Relaxed surfaces of Ag2YTe2Zn2GaO12 (I41/acd)

Miller indices refer to the conventional cell with roughly a = 12.5 Å, c = 12.5 Å. A slab's termination, or an adsorbate's site, needn't be the most stable one. Unless it was free, the lattice is the bulk crystal's, which may come from another functional.

A (101) slab (16 Ag, 8 Ga, 96 O, 16 Te, 8 Y and 16 Zn atoms), relaxed in r2SCAN with the first 84 atoms held:
160
Lattice="10.922 0 0 3.7654 10.2525 0 0 0 33.1352" pbc="T T F"
O 6.123 0.002 11.979
O 12.036 3.969 12.127
O 6.295 4.845 12.056
O 11.153 1.028 12.218
Ag 2.597 1.813 12.613
Y 9.887 3.09 12.605
Zn 9.917 6.922 12.583
Ga 6.309 8.216 12.605
O 7.461 9.64 12.619
O 8.819 5.29 12.758
O 12.937 9.482 12.889
O 3.358 5.697 12.997
O 11.756 6.526 13.043
O 4.575 8.516 13.114
O 4.836 1.695 13.572
O 7.738 3.1 13.606
Te 7.157 4.996 13.724
Te 12.618 4.996 13.724
Te 9.039 10.122 13.724
Te 14.5 10.122 13.724
O 6.575 6.891 13.842
O 9.478 8.296 13.876
O 9.739 1.476 14.335
O 2.557 3.465 14.406
O 10.955 4.295 14.452
O 1.376 0.509 14.559
O 5.494 4.702 14.691
O 6.853 0.351 14.829
Ga 8.005 1.775 14.843
Y 4.426 6.902 14.843
Ag 11.717 8.179 14.835
Zn 4.397 3.069 14.865
O 14.083 8.964 15.231
O 2.277 6.022 15.322
O 8.018 5.146 15.393
O 8.19 9.989 15.47
Ag 11.636 2.391 15.963
Zn 9.858 4.938 15.963
Ag 8.058 7.517 15.963
Zn 6.28 10.064 15.963
O 10.297 6.737 16.532
O 5.692 8.245 16.455
O 7.688 2.175 16.603
O 4.622 2.36 16.694
Y 6.122 0.461 17.082
Ag 6.175 4.31 17.09
Ga 2.543 5.587 17.082
O 4.278 6.178 17.096
Zn 13.495 9.42 17.06
O 11.584 8.953 17.234
O 2.252 1.121 17.366
O 9.992 1.031 17.519
O 10.083 3.686 17.473
O 2.227 3.856 17.59
O 6.837 6.453 18.049
O 9.156 8.693 18.083
Te 3.391 2.367 18.201
Te 8.852 2.367 18.201
Te 5.274 7.494 18.201
Te 10.735 7.494 18.201
O 12.314 6.294 18.319
O 3.711 8.534 18.353
O 4.555 0.878 18.811
O 7.621 1.048 18.929
O 7.713 3.704 18.882
O 4.531 3.614 19.036
O 9.886 6.034 19.167
Ag 0.608 0.424 19.312
Y 11.583 4.273 19.32
Zn 7.975 5.567 19.342
O 6.27 8.809 19.306
Ga 8.005 9.4 19.32
O 2.16 2.375 19.707
O 10.016 2.559 19.799
O 4.856 6.742 19.946
O 11.173 8.251 19.869
Ag 6.069 2.344 20.439
Zn 4.268 4.923 20.439
Ag 13.412 7.47 20.439
Zn 11.612 10.049 20.439
O 2.358 4.998 20.932
O 13.452 9.841 21.009
O 8.271 8.965 21.08
O 7.387 6.023 21.171
O 12.236 7.33 7.827
O 4.382 7.506 7.751
O 8.167 1.097 8.03
O 4.433 4.101 8.053
Ag 13.763 9.277 8.097
O 9.781 8.621 8.322
Zn 6.219 4.435 8.44
Y 2.984 5.902 8.38
Ga 6.825 0.029 8.649
O 6.714 6.25 8.667
O 6.706 9.013 8.669
O 7.981 3.676 8.828
O 10.627 1.315 8.911
Te 3.487 2.559 9.119
O 1.998 3.891 9.137
O 10.315 5.648 9.056
Te 5.557 7.673 9.239
O 5.43 0.962 9.318
Te 9.058 2.24 9.296
Te 10.985 7.41 9.252
O 11.789 9.18 9.794
O 4.37 6.311 10.069
O 4.337 8.935 10.083
Ga 11.601 4.611 10.246
O 12.386 6.375 10.246
Zn 0.895 0.549 10.347
Ag 8.187 5.684 10.343
Y 8.142 9.508 10.264
O 2.733 1.125 10.413
O 10.144 3.424 10.431
O 4.214 3.296 10.685
O 9.774 7.665 10.773
O 6.671 7.71 10.911
O 8.421 1.655 10.965
Ag 6.164 2.405 11.443
Zn 4.442 5.036 11.524
Ag 13.718 7.725 11.493
Zn 11.739 10.026 11.539
Zn 2.445 1.657 21.477
Ga 9.728 3.048 21.538
O 10.789 4.593 21.529
Ag 9.732 6.8 21.549
Y 6.111 8.094 21.571
O 1.32 0.028 21.701
O 5.412 4.137 21.708
O 6.788 0.432 21.902
O 4.219 1.296 22.045
O 8.026 3.367 22.125
O 9.896 1.656 22.682
O 1.561 2.873 22.653
Te 12.437 4.72 22.714
Te 6.834 4.843 22.679
O 4.057 8.212 22.691
Te 8.922 10.063 22.7
Te 14.322 10.094 22.682
O 12.695 6.714 22.845
O 5.692 6.389 23.186
Ga 3.78 6.509 23.245
Zn 11.649 8.255 23.223
O 9.776 8.403 23.259
O 7.241 9.307 23.454
O 3.229 4.835 23.659
O 8.304 5.579 23.704
O 12.698 9.747 23.683
Y 7.784 1.707 23.856
O 6.431 3.641 24.106
O 11.35 4.818 24.243
O 0.543 0.102 24.315
Zn 2.462 0.425 24.307
O 5.715 0.707 24.274
Ag 4.389 2.814 24.464
Zn 9.504 4.346 24.495
Ag 7.93 7.517 24.63
O 2.59 1.99 25.239
Ag 11.4 2.302 25.182
O 9.224 2.663 25.175

A (110) slab (16 Ag, 8 Ga, 96 O, 16 Te, 8 Y and 16 Zn atoms), relaxed in r2SCAN with the first 84 atoms held:
160
Lattice="10.922 0 0 -3.3913 10.3822 0 0 0 32.9823" pbc="T T F"
Te 1.883 2.596 12.071
Te 7.344 2.596 12.071
Te 0.187 7.787 12.071
Te 5.648 7.787 12.071
O 7.761 4.481 12.306
O 5.23 5.901 12.306
O 1.033 1.023 12.84
O 1.036 9.359 12.84
O 3.461 1.887 13.045
O 8.907 2.2 13.045
O 4.085 8.183 13.045
O -1.392 8.496 13.045
Zn 10.045 0.636 13.154
Ag -0.795 4.538 13.184
Ag 2.864 5.845 13.184
Zn 2.947 9.746 13.154
O 1.444 3.651 13.568
O 0.625 6.731 13.568
O 6.347 2.882 13.765
O 6.644 7.5 13.765
Y 2.731 0 14.281
Ga 4.613 2.596 14.281
Y 6.496 5.191 14.281
Ga -2.543 7.787 14.281
O 4.347 4.333 14.797
O 8.645 6.049 14.797
O 9.782 0.089 14.993
O 3.209 10.293 14.993
Ag 8.245 1.942 15.378
Zn 1.006 3.232 15.408
Zn 1.064 7.15 15.408
Ag 4.747 8.44 15.378
O 4.297 1.281 15.516
O -0.834 3.828 15.516
O 2.904 6.554 15.516
O -2.227 9.102 15.516
O 1.231 1.296 15.722
O 0.839 9.087 15.722
O 7.564 4.209 16.255
O 5.428 6.174 16.255
Te 0 0 16.491
Te 5.461 0 16.491
Te -1.696 5.191 16.491
Te 3.765 5.191 16.491
O 2.103 4.209 16.727
O -0.033 6.174 16.727
O 6.692 1.296 17.26
O 6.3 9.087 17.26
O 9.758 1.281 17.466
O 4.627 3.828 17.466
O 8.365 6.554 17.466
O 3.234 9.102 17.466
Ag 2.784 1.942 17.604
Zn 6.467 3.232 17.575
Zn 6.525 7.15 17.575
Ag -0.714 8.44 17.604
O 4.321 0.089 17.989
O -2.252 10.293 17.989
O -1.114 4.333 18.185
O 3.184 6.049 18.185
Y 8.192 0 18.701
Ga -0.848 2.596 18.701
Y 1.035 5.191 18.701
Ga 2.918 7.787 18.701
O 0.886 2.882 19.217
O 1.183 7.5 19.217
O 6.905 3.651 19.414
O 6.086 6.731 19.414
Zn 4.584 0.636 19.828
Ag 4.666 4.538 19.799
Ag 8.325 5.845 19.799
Zn -2.514 9.746 19.828
O 8.922 1.887 19.937
O 3.446 2.2 19.937
O -1.376 8.183 19.937
O 4.069 8.496 19.937
O 6.494 1.023 20.143
O 6.497 9.359 20.143
O 2.3 4.481 20.676
O -0.231 5.901 20.676
Te 1.883 2.596 20.912
Te 7.344 2.596 20.912
Te 0.187 7.787 20.912
Te 5.648 7.787 20.912
Te 5.867 0.391 7.723
Te 3.861 5.479 7.738
O 7.405 1.325 8.113
O 4.56 1.589 8.242
O 0.121 6.686 8.184
O 5.29 8.774 8.17
O 2.734 4.091 8.288
Ag 7.883 3.749 8.499
O 2.714 6.707 8.536
Zn -1.453 7.368 8.568
Ag 6.564 7.326 8.697
O -2.777 8.652 8.66
O -0.677 3.855 8.756
O 8.004 5.876 8.981
O 5.173 5.382 9.06
O 2.624 9.73 9.35
Zn 3.398 2.609 9.382
Y 0.751 5.295 9.525
O 10.539 0.748 9.605
Y 5.144 10.267 9.786
Ga -0.703 2.501 9.922
Ga 2.865 7.965 9.866
Ag -2.098 9.995 10.082
O 8.415 2.329 10.454
O 4.583 8.034 10.475
O -0.353 8.868 10.542
O 2.36 1.451 10.55
Zn 4.878 4.635 10.94
Zn 8.286 5.804 10.931
Ag 4.619 0.628 10.979
O 5.824 2.996 11.001
O 2.981 3.903 11.1
O 1.743 7.161 11.066
O 7.175 7.373 11.109
O 0.391 3.34 11.167
O -0.699 6.237 11.265
O 6.867 0.737 11.888
O 6.078 9.649 11.873
O 1.406 0.737 21.095
O 0.617 9.649 21.109
O 4.762 6.237 21.718
O 5.852 3.34 21.815
O 8.442 3.903 21.882
O 7.204 7.161 21.917
O 1.714 7.373 21.873
Ag 10.08 0.628 22.004
O 0.363 2.996 21.981
Zn -0.583 4.635 22.042
Zn 2.825 5.804 22.051
O 7.821 1.451 22.432
O 5.108 8.868 22.44
O 2.954 2.329 22.528
O -0.878 8.034 22.507
Ag 3.363 9.995 22.9
Ga 4.758 2.501 23.06
Ga -2.596 7.965 23.116
Y -0.317 10.267 23.196
O 5.078 0.748 23.377
Y 6.212 5.295 23.457
Zn 8.859 2.609 23.601
O -2.837 9.73 23.633
O -0.288 5.382 23.923
O 2.543 5.876 24.001
O 4.784 3.855 24.226
Ag 1.103 7.326 24.285
O 2.684 8.652 24.323
O 8.175 6.707 24.446
Zn 4.008 7.368 24.414
Ag 2.422 3.749 24.484
O 10.021 1.589 24.741
O 8.195 4.091 24.694
O 5.582 6.686 24.798
O -0.171 8.774 24.812
O 1.944 1.325 24.87
Te -1.6 5.479 25.244
Te 0.406 0.391 25.259

A (101) slab (16 Ag, 8 Ga, 96 O, 16 Te, 8 Y and 16 Zn atoms), relaxed in r2SCAN with the first 84 atoms held:
160
Lattice="10.922 0 0 3.7654 10.2525 0 0 0 33.206" pbc="T T F"
Ag 11.636 2.391 12.127
Zn 9.858 4.938 12.127
Ag 8.058 7.517 12.127
Zn 6.28 10.064 12.127
O 5.692 8.245 12.619
O 10.297 6.737 12.696
O 7.688 2.175 12.767
O 4.622 2.36 12.858
Y 6.122 0.461 13.246
Ga 2.543 5.587 13.246
Zn 13.495 9.42 13.224
Ag 6.175 4.31 13.254
O 4.278 6.178 13.26
O 11.584 8.953 13.398
O 2.252 1.121 13.53
O 10.083 3.686 13.637
O 9.992 1.031 13.683
O 2.227 3.856 13.754
O 6.837 6.453 14.213
O 9.156 8.693 14.247
Te 3.391 2.367 14.365
Te 8.852 2.367 14.365
Te 5.274 7.494 14.365
Te 10.735 7.494 14.365
O 12.314 6.294 14.483
O 3.711 8.534 14.517
O 4.555 0.878 14.975
O 7.713 3.704 15.046
O 7.621 1.048 15.092
O 4.531 3.614 15.2
O 9.886 6.034 15.331
Ag 0.608 0.424 15.476
Y 11.583 4.273 15.484
Zn 7.975 5.567 15.506
O 6.27 8.809 15.47
Ga 8.005 9.4 15.484
O 2.16 2.375 15.871
O 10.016 2.559 15.963
O 11.173 8.251 16.033
O 4.856 6.742 16.11
Ag 6.069 2.344 16.603
Zn 4.268 4.923 16.603
Ag 13.412 7.47 16.603
Zn 11.612 10.049 16.603
O 2.358 4.998 17.096
O 8.271 8.965 17.243
O 13.452 9.841 17.173
O 7.387 6.023 17.335
Zn 2.386 1.665 17.7
Ga 9.7 2.959 17.722
O 10.852 4.384 17.736
Ag 9.753 6.808 17.73
Y 6.122 8.085 17.722
O 1.289 0.033 17.875
O 5.407 4.225 18.006
O 6.75 0.44 18.114
O 4.225 1.269 18.16
O 7.966 3.259 18.231
O 11.992 6.691 18.689
O 3.973 8.096 18.723
Te 6.97 4.865 18.841
Te 12.431 4.865 18.841
Te 8.852 9.991 18.841
Te 14.313 9.991 18.841
O 9.966 1.634 18.959
O 1.947 3.039 18.993
O 5.973 6.471 19.452
O 9.714 8.461 19.523
O 7.19 9.291 19.569
O 8.533 5.505 19.676
O 12.651 9.697 19.808
O 3.087 5.347 19.946
Y 7.817 1.645 19.96
Ag 4.186 2.922 19.952
Ga 4.239 6.771 19.96
Zn 11.554 8.065 19.982
O 6.552 3.707 20.348
O 5.669 0.765 20.439
O 4.253 10.142 20.51
O 11.581 4.732 20.587
Ag 11.449 2.26 21.08
Zn 9.671 4.807 21.08
Ag 7.871 7.386 21.08
Zn 6.093 9.934 21.08
Ag 6.451 2.094 7.777
O 6.125 4.312 8.179
O 11.862 4.328 8.254
O 10.105 10.221 8.346
O 11.168 1.237 8.462
Ag 2.433 1.845 8.651
O 8.737 5.162 8.686
Zn 4.362 4.551 8.814
O 7.306 10.073 8.753
Y 10.171 3.12 8.989
O 13.127 9.517 9.033
O 3.217 6.068 9.056
Zn 9.689 6.724 9.201
Ga 6.746 8.411 9.199
O 4.911 8.65 9.405
O 11.505 6.749 9.517
O 6.404 6.645 9.569
Te 7.151 4.839 9.743
O 8.669 8.231 9.728
Te 5.197 0.008 9.781
O 4.904 1.866 9.753
O 7.877 3.016 9.774
Te 12.559 5.208 9.761
Te 14.606 10.177 9.853
O 2.874 3.692 9.991
O 9.813 1.49 10.656
O 11.104 4.287 10.736
O 1.422 0.641 10.786
O 5.483 4.639 10.761
Ag 11.873 8.558 10.781
Y 4.379 7.03 10.936
Ga 8.048 1.656 11.01
O 6.792 0.312 11.051
Zn 4.284 3.015 11.138
O 8.078 5.245 11.348
O 14.211 8.988 11.439
O 2.347 5.958 11.467
O 8.179 10.029 11.572
O 3.874 7.229 21.681
O 2.629 1.422 21.847
O 9.243 2.981 21.764
O 11.784 7.434 21.933
Ag 13.386 9.264 22.061
Ga 5.908 0.382 22.22
O 7.591 1.095 22.167
Zn 5.84 4.208 22.168
O 3.986 3.624 22.271
Y 2.437 5.388 22.26
O 6.171 6.075 22.443
O 9.449 6.058 22.515
O 6.253 8.703 22.545
O 9.492 8.872 22.695
O 1.516 3.377 23.19
Te 5.061 7.314 23.329
Te 10.512 7.34 23.409
O 4.743 0.932 23.478
Te 3.242 2.216 23.479
Te 8.473 2.368 23.454
O 7.104 3.612 23.471
O 9.895 0.956 23.555
Zn 0.706 0.29 23.913
O 11.651 5.81 24.025
O 3.824 6.028 23.953
O 3.882 8.722 23.95
Ga 11.074 4.109 24.057
Y 7.663 9.077 24.253
O 2.407 0.685 24.457
Ag 7.718 5.598 24.497
Zn 12.303 10.016 24.501
O 9.54 3.505 24.627
O 11.687 8.319 24.582
O 9.196 7.434 24.773
O 6.194 7.522 24.834
O 7.726 1.397 24.875
O 3.619 3.092 24.99
Ag 13.434 7.089 25.407

A (100) slab (16 Ag, 8 Ga, 96 O, 16 Te, 8 Y and 16 Zn atoms), relaxed in r2SCAN with the first 60 atoms held:
160
Lattice="12.5032 0 0 0 12.8258 0 0 0 27.1363" pbc="T T F"
Te 0 0 11.486
Te 6.252 0 11.486
Ga 3.126 1.603 11.486
Y 9.377 1.603 11.486
Y 3.126 4.81 11.486
Ga 9.377 4.81 11.486
Te 0 6.413 11.486
Te 6.252 6.413 11.486
Ga 3.126 8.016 11.486
Y 9.377 8.016 11.486
Y 3.126 11.223 11.486
Ga 9.377 11.223 11.486
O 6.962 1.772 11.864
O 5.541 4.641 11.864
O 11.793 8.184 11.864
O 0.711 11.054 11.864
O 4.364 0.353 11.995
O 8.139 6.06 11.995
O 1.887 6.766 11.995
O 10.616 12.473 11.995
O 2.617 2.853 12.725
O 9.886 3.559 12.725
O 3.635 9.266 12.725
O 8.869 9.972 12.725
Zn 6.252 3.206 13.019
Zn 0 9.619 13.019
Ag 0 3.206 13.061
Ag 6.252 9.619 13.061
O 0.37 0.597 13.235
O 12.133 5.816 13.235
O 5.882 7.01 13.235
O 6.621 12.229 13.235
O 9 1.435 13.902
O 3.503 4.978 13.902
O 9.754 7.848 13.902
O 2.749 11.391 13.902
O 4.874 2.609 14.242
O 7.629 3.804 14.242
O 1.378 9.022 14.242
O 11.126 10.217 14.242
Zn 1.593 0 14.612
Ag 4.7 0 14.612
Zn 7.845 0 14.612
Ag 10.951 0 14.612
Te 3.126 3.206 14.612
Te 9.377 3.206 14.612
Ag 1.552 6.413 14.612
Zn 4.658 6.413 14.612
Ag 7.803 6.413 14.612
Zn 10.91 6.413 14.612
Te 3.126 9.619 14.612
Te 9.377 9.619 14.612
O 11.126 2.609 14.982
O 1.378 3.804 14.982
O 7.629 9.022 14.982
O 4.874 10.217 14.982
O 2.749 1.435 15.323
O 9.754 4.978 15.323
O 3.503 7.848 15.323
O 9 11.391 15.323
O 7.951 2.553 7.567
O 4.56 3.838 7.564
O 2.764 7.723 7.736
O 9.753 11.511 7.719
O 3.359 1.337 7.895
O 9.135 5.064 7.885
O 11.084 9.017 7.992
O 1.426 10.208 7.981
Ag 4.756 6.42 8.229
Ag 10.943 6.681 8.184
Ag 1.552 12.564 8.186
Ag 7.755 12.817 8.224
Te 3.176 9.527 8.331
Te 9.319 9.705 8.31
O 1.285 2.865 8.369
Te 3.108 3.152 8.429
Te 9.397 3.255 8.43
O 11.218 3.557 8.374
Zn 4.492 0.083 8.72
Zn 8.019 6.324 8.725
Zn 1.779 6.487 8.692
O 4.937 8.846 8.731
Zn 10.719 12.742 8.69
O 7.572 10.43 8.759
O 9.737 1.463 9.209
O 2.78 4.951 9.202
O 8.925 7.863 9.231
O 3.575 11.366 9.213
Ag 6.253 3.205 9.411
Ag 12.492 9.632 9.511
O 5.983 0.664 9.681
O 6.517 5.749 9.68
O 0.284 6.986 9.683
O 12.222 12.255 9.681
Zn 0 3.207 9.811
Zn 6.257 9.625 9.872
O 3.677 2.836 10.247
O 8.822 3.577 10.247
O 2.607 9.232 10.22
O 9.896 10.01 10.214
O 1.886 0.376 10.943
O 10.62 6.032 10.942
O 11.839 1.784 11.048
O 0.671 4.63 11.046
O 4.357 6.755 10.981
O 8.145 12.487 10.986
O 6.923 8.165 11.075
O 5.568 11.077 11.075
O 6.582 0.588 16.068
O 5.859 5.909 16.096
O 12.173 6.997 16.064
O 0.391 12.326 16.092
Ag 6.294 3.129 16.174
Zn 0.01 3.198 16.198
Ag 12.461 9.54 16.174
Zn 6.242 9.611 16.196
O 8.797 2.801 16.439
O 3.68 3.604 16.428
O 9.96 9.214 16.439
O 2.57 10.018 16.428
O 11.644 4.604 17.182
O 7.109 11.018 17.181
O 10.681 0.441 17.272
O 1.85 5.899 17.306
O 8.073 6.852 17.272
O 4.402 12.313 17.307
O 0.878 1.92 17.362
O 5.375 8.333 17.363
Y 3.238 1.563 17.625
Y 9.322 4.807 17.641
Y 3.014 7.976 17.623
Y 9.431 11.22 17.639
Te 12.418 6.251 17.828
Te 6.337 12.665 17.829
Te 0.066 0.187 17.852
Ga 9.424 1.686 17.89
Ga 3.178 4.757 17.87
Te 6.185 6.6 17.853
Ga 9.33 8.099 17.889
Ga 3.074 11.17 17.868
O 8.215 0.31 18.263
O 4.3 6.185 18.32
O 10.54 6.723 18.261
O 1.951 12.597 18.318
O 5.531 1.525 18.393
O 6.818 4.789 18.384
O 0.72 7.938 18.388
O 11.938 11.202 18.381
Zn 5.576 3.419 18.803
Zn 0.677 9.832 18.801
O 9.767 3.114 18.913
O 8.986 9.526 18.911
O 3.629 3.371 18.961
O 2.623 9.784 18.96
Ag 12.15 3.185 19.366
O 0.188 5.324 19.436
Ag 6.605 9.598 19.365
O 6.064 11.735 19.436
O 12.139 0.995 19.483
O 6.616 7.409 19.483

A (112) slab (16 Ag, 8 Ga, 96 O, 16 Te, 8 Y and 16 Zn atoms), relaxed in r2SCAN with the first 62 atoms held:
160
Lattice="10.922 0 0 0 17.6823 0 0 0 26.361" pbc="T T F"
O 2.953 1.498 11.149
O 8.414 7.343 11.149
O 7.274 9.816 11.496
O 1.813 16.707 11.496
Zn 2.514 3.337 11.569
Zn 7.975 5.504 11.569
Ag 2.49 12.149 11.551
Ag 7.951 14.375 11.551
O 1.828 9.816 11.809
O 7.289 16.708 11.809
O 7.856 1.694 11.918
O 2.395 7.147 11.918
Te 3.391 0 12.205
Te 8.852 0 12.205
Ga 6.122 2.21 12.205
Ga 0.661 6.631 12.205
Te 3.391 8.841 12.205
Te 8.852 8.841 12.205
Ga 6.122 11.051 12.205
Ga 0.661 15.472 12.205
O 4.388 10.535 12.491
O 9.849 15.988 12.491
O 10.415 0.975 12.601
O 4.954 7.866 12.601
Zn 9.729 12.178 12.841
Zn 4.268 14.345 12.841
O 4.97 0.975 12.914
Ag 9.753 3.308 12.858
Ag 4.292 5.534 12.858
O 10.431 7.866 12.914
O 9.291 10.339 13.261
O 3.83 16.185 13.261
O 0.647 12.287 13.438
O 6.108 14.236 13.438
O 5.806 3.446 13.52
O 2.74 3.651 13.505
O 8.201 5.19 13.505
O 0.344 5.395 13.52
O 2.542 0.769 13.777
O 8.003 8.072 13.777
O 3.171 13.026 13.818
O 8.632 13.498 13.818
O 6.388 11.567 13.942
O 0.927 14.956 13.942
O 2.974 9.077 14.09
Ag 0.608 9.954 14.147
Ag 6.069 16.569 14.147
O 8.435 17.446 14.09
Zn 0.631 1.084 14.164
Zn 6.093 7.758 14.164
O 0.369 2.923 14.712
O 5.83 5.918 14.712
Y 4.239 2.21 14.8
Te 1.509 4.421 14.8
Te 6.97 4.421 14.8
Y 9.7 6.631 14.8
Y 4.239 11.051 14.8
Te 1.509 13.262 14.8
Te 6.97 13.262 14.8
Y 9.7 15.472 14.8
O 8.109 2.923 14.889
O 2.648 5.918 14.889
Zn 2.477 3.211 8.277
O 4.406 3.323 8.298
O 9.867 5.518 8.298
Zn 7.938 5.63 8.277
O 2.55 1.356 8.376
O 8.011 7.485 8.376
O 6.893 4.125 8.489
O 1.432 4.716 8.489
O 9.783 12 8.496
O 6.562 12.774 8.487
O 1.101 13.749 8.487
O 4.322 14.524 8.496
Ag 4.568 1.152 8.635
O 9.992 2.823 8.602
O 4.531 6.018 8.602
Ag 10.029 7.689 8.635
O 6.407 9.742 8.838
O 0.946 16.782 8.838
O 6.61 0.694 9.014
O 1.149 8.147 9.014
Zn 4.636 10.013 9.282
O 3.874 11.728 9.32
O 9.335 14.795 9.32
Zn 10.097 16.51 9.282
Y 8.012 2.287 9.547
Te 10.718 4.315 9.507
Te 5.257 4.526 9.507
Y 2.551 6.554 9.547
Y 7.939 11.149 9.537
Te 5.063 13.15 9.498
Te 10.524 13.373 9.498
Y 2.478 15.374 9.537
Ag 0.907 1.046 9.625
Ag 6.368 7.795 9.625
O 9.274 0.217 10.312
O 3.813 8.624 10.312
Zn 0.701 9.345 10.345
Zn 6.162 17.178 10.345
O 5.989 3.028 10.582
O 0.828 3.084 10.583
O 0.528 5.813 10.582
O 6.289 5.757 10.583
O 9.735 9.633 10.64
O 4.274 16.891 10.64
O 9.134 4.193 10.665
O 3.673 4.648 10.665
O 6.302 12.319 10.9
O 0.841 14.204 10.9
O 9.489 12.618 10.956
O 4.028 13.905 10.956
Ag 8.212 9.916 15.441
Ag 2.751 16.608 15.441
Zn 7.889 1.103 15.496
Zn 2.428 7.739 15.496
O 5.672 9.099 15.562
O 0.211 17.424 15.562
O 2.085 11.656 15.728
O 7.546 14.868 15.728
O 5.343 12.955 15.83
O 10.804 13.568 15.83
O 6.113 0.406 15.968
O 5.717 3.627 16.02
O 0.256 5.214 16.02
O 0.652 8.435 15.968
O 7.897 12.111 15.972
O 2.436 14.412 15.972
O 2.623 3.475 16.141
O 8.084 5.366 16.141
O 3.561 0.998 16.628
O 9.022 7.843 16.628
Ag 9.812 3.408 16.663
Ag 4.351 5.433 16.663
O 10.019 10.612 16.947
Zn 9.575 12.538 16.938
Zn 4.114 13.985 16.938
O 4.558 15.911 16.947
Ga 2.132 1.939 17.013
Ga 7.593 6.902 17.013
O 4.013 10.469 16.963
O 9.474 16.055 16.963
O 8.98 1.046 17.176
O 3.519 7.795 17.176
Te 5.03 8.869 17.322
Te 10.491 17.654 17.322
Te 0.005 9.15 17.626
Ga 2.518 11.475 17.584
Ga 7.979 15.048 17.584
Te 5.466 17.374 17.626
O 0.521 1.676 17.659
O 5.982 7.165 17.659
Ag 6.943 11.761 18.176
Ag 1.482 14.763 18.176
O 1.474 10.164 18.285
O 3.031 13.041 18.279
O 8.492 13.482 18.279
O 6.935 16.359 18.285
O 6.057 9.724 18.564
O 0.596 16.8 18.564
